Relaxed surfaces of CsLiNaSb (Pmn21)

Miller indices refer to the conventional cell with roughly a = 5.0 Å, b = 7.3 Å, c = 7.7 Å. A slab's termination, or an adsorbate's site, needn't be the most stable one. Unless it was free, the lattice is the bulk crystal's, which may come from another functional.

A (111) slab (6 Cs, 6 Li, 6 Na and 6 Sb atoms), relaxed in r2SCAN+rVV10 with the first 8 atoms held:
24
Lattice="8.7631 0 0 2.9669 8.7069 0 0 0 26.6215" pbc="T T F"
Na 6.528 2.769 11.836
Sb 4.77 0.471 12.726
Na 9.377 6.657 12.696
Cs 0.725 0.453 12.991
Cs 3.45 4.384 13.772
Sb 8.169 4.172 13.931
Li 6.696 6.765 14.138
Li 6.242 2.061 14.785
Na 9.476 4.66 8.169
Na 11.592 8.349 8.295
Cs 3.737 2.413 9.278
Sb 7.933 2.364 9.252
Cs 6.377 6.31 10.206
Sb 2.387 6.091 10.268
Li 6.772 0.035 10.548
Li 9.284 3.986 11.163
Na 3.408 0.896 15.349
Na 6.527 4.695 16.367
Sb 4.753 7.228 16.479
Cs 9.575 7.339 16.599
Sb 5.036 2.243 17.478
Cs 9.059 2.121 17.686
Li 4.206 4.832 17.829
Li 3.445 0.084 18.082

A (011) slab (6 Cs, 6 Li, 6 Na and 6 Sb atoms), relaxed in r2SCAN+rVV10 with the first 8 atoms held:
24
Lattice="5.099 0 0 0 10.4597 0 0 0 30.5793" pbc="T T F"
Cs 2.549 0.025 13.448
Li 0 7.347 13.406
Sb 2.549 6.658 14.793
Li 2.549 3.683 15.089
Na 0 5.259 15.634
Sb 0 2.251 15.678
Na 2.549 1.313 17.013
Cs 0 8.722 17.173
Cs 2.549 5.622 8.303
Li 0 2.006 8.41
Sb 2.549 1.856 9.542
Li 2.549 9.321 9.599
Sb 0 7.779 10.429
Na 0 0.286 10.536
Na 2.549 7.015 11.799
Cs 0 3.891 11.936
Li 0 1.647 18.613
Cs 2.549 4.928 18.658
Sb 2.549 1.075 20.027
Li 2.549 8.666 20.183
Sb 0 7.056 20.819
Na 0 10.092 21.148
Cs 0 3.323 21.972
Na 2.549 6.999 22.493

A (110) slab (6 Cs, 6 Li, 6 Na and 6 Sb atoms), relaxed in r2SCAN+rVV10:
24
Lattice="7.6559 0 0 0 8.7631 0 0 0 27.7244" pbc="T T F"
Na 7.581 7.995 8.148
Li 3.965 7.999 8.685
Cs 2.176 2.597 8.95
Sb 1.999 6.343 9.509
Sb 5.79 0.879 9.999
Cs 5.873 4.978 10.173
Li 0.557 8.284 11.116
Na 3.583 8.086 11.461
Na 7.376 2.208 12.248
Li 4.268 2.077 12.489
Cs 2.059 5.294 13.306
Sb 1.929 0.641 13.588
Sb 5.757 3.947 14.137
Cs 5.887 8.057 14.418
Li 0.44 2.511 15.236
Na 3.548 2.38 15.476
Na 7.411 5.266 16.263
Li 4.385 5.067 16.608
Cs 2.045 8.373 17.551
Sb 1.962 3.709 17.726
Sb 5.827 7.008 18.215
Cs 6.004 1.991 18.774
Li 0.137 5.352 19.039
Na 3.753 5.356 19.576

A (010) slab (4 Cs, 4 Li, 4 Na and 4 Sb atoms), relaxed in r2SCAN+rVV10:
16
Lattice="5.099 0 0 0 7.6559 0 0 0 29.1081" pbc="T T F"
Cs 0 5.365 8.567
Na 2.549 0.378 9.958
Sb 0 1.92 10.095
Li 2.549 3.275 10.498
Li 0 7.222 11.658
Sb 2.549 5.764 12.045
Na 0 4.153 12.054
Cs 2.549 1.729 13.727
Cs 0 5.557 15.381
Na 2.549 0.325 17.054
Sb 0 1.936 17.063
Li 2.549 3.394 17.45
Li 0 7.103 18.61
Sb 2.549 5.748 19.013
Na 0 4.206 19.15
Cs 2.549 1.537 20.541
